Relaxed surfaces of VAsO5 (P4/n)

Miller indices refer to the conventional cell with roughly a = 6.3 Å, c = 4.2 Å. A slab's termination, or an adsorbate's site, needn't be the most stable one. Unless it was free, the lattice is the bulk crystal's, which may come from another functional.

A (001) slab (6 As, 30 O and 6 V atoms), relaxed in r2SCAN+rVV10:
42
Lattice="6.3211 0 0 0 6.3211 0 0 0 24.9237" pbc="T T F"
O 4.463 0.231 7.298
O 1.58 1.58 7.295
O 5.018 2.93 7.298
O 2.93 4.463 7.298
O 0.231 5.018 7.298
V 4.741 4.741 7.765
As 4.741 1.58 8.284
As 1.58 4.741 8.284
V 1.58 1.58 8.853
O 6.076 1.282 9.265
O 3.405 1.879 9.265
O 1.282 3.405 9.265
O 4.741 4.741 9.334
O 1.879 6.076 9.265
O 1.58 1.58 11.44
O 4.419 0.234 11.494
O 5.062 2.926 11.494
O 2.926 4.419 11.494
O 0.234 5.062 11.494
V 4.741 4.741 11.911
As 4.741 1.58 12.462
As 1.58 4.741 12.462
V 1.58 1.58 13.012
O 6.087 1.259 13.43
O 3.395 1.902 13.43
O 1.259 3.395 13.43
O 1.902 6.087 13.43
O 4.741 4.741 13.484
O 1.58 1.58 15.59
O 4.442 0.245 15.659
O 5.04 2.916 15.659
O 2.916 4.442 15.659
O 0.245 5.04 15.659
V 4.741 4.741 16.07
As 4.741 1.58 16.64
As 1.58 4.741 16.64
V 1.58 1.58 17.159
O 6.09 1.303 17.626
O 3.391 1.858 17.626
O 1.303 3.391 17.626
O 4.741 4.741 17.629
O 1.858 6.09 17.626

A (001) slab (10 As, 50 O and 10 V atoms), relaxed in r2SCAN+rVV10 with the first 26 atoms held:
70
Lattice="6.3211 0 0 0 6.3211 0 0 0 33.2611" pbc="T T F"
V 1.58 1.58 13.02
O 6.085 1.264 13.431
O 3.396 1.896 13.431
O 1.264 3.396 13.431
O 1.896 6.085 13.431
O 4.741 4.741 13.475
O 1.58 1.58 15.617
O 4.425 0.236 15.661
O 5.057 2.925 15.661
O 2.925 4.425 15.661
O 0.236 5.057 15.661
V 4.741 4.741 16.072
As 4.741 1.58 16.631
As 1.58 4.741 16.631
V 1.58 1.58 17.189
O 6.085 1.264 17.6
O 3.396 1.896 17.6
O 1.264 3.396 17.6
O 4.741 4.741 17.644
O 1.896 6.085 17.6
O 4.425 0.236 19.83
O 1.58 1.58 19.786
O 5.057 2.925 19.83
O 2.925 4.425 19.83
O 0.236 5.057 19.83
V 4.741 4.741 20.241
O 4.465 0.231 7.296
O 1.58 1.58 7.295
O 5.017 2.929 7.296
O 2.929 4.465 7.296
O 0.231 5.017 7.296
V 4.741 4.741 7.762
As 4.741 1.58 8.283
As 1.58 4.741 8.283
V 1.58 1.58 8.853
O 6.076 1.283 9.264
O 3.405 1.878 9.264
O 1.283 3.405 9.264
O 4.741 4.741 9.331
O 1.878 6.076 9.264
O 1.58 1.58 11.447
O 4.421 0.235 11.49
O 5.061 2.925 11.49
O 2.925 4.421 11.49
O 0.235 5.061 11.49
V 4.741 4.741 11.903
As 4.741 1.58 12.46
As 1.58 4.741 12.46
As 4.741 1.58 20.801
As 1.58 4.741 20.801
V 1.58 1.58 21.358
O 6.086 1.26 21.771
O 3.396 1.9 21.771
O 1.26 3.396 21.771
O 4.741 4.741 21.814
O 1.9 6.086 21.771
O 1.58 1.58 23.93
O 4.443 0.245 23.997
O 5.038 2.916 23.997
O 2.916 4.443 23.997
O 0.245 5.038 23.997
V 4.741 4.741 24.408
As 4.741 1.58 24.978
As 1.58 4.741 24.978
V 1.58 1.58 25.499
O 6.09 1.304 25.965
O 3.392 1.856 25.965
O 1.304 3.392 25.965
O 4.741 4.741 25.966
O 1.856 6.09 25.965
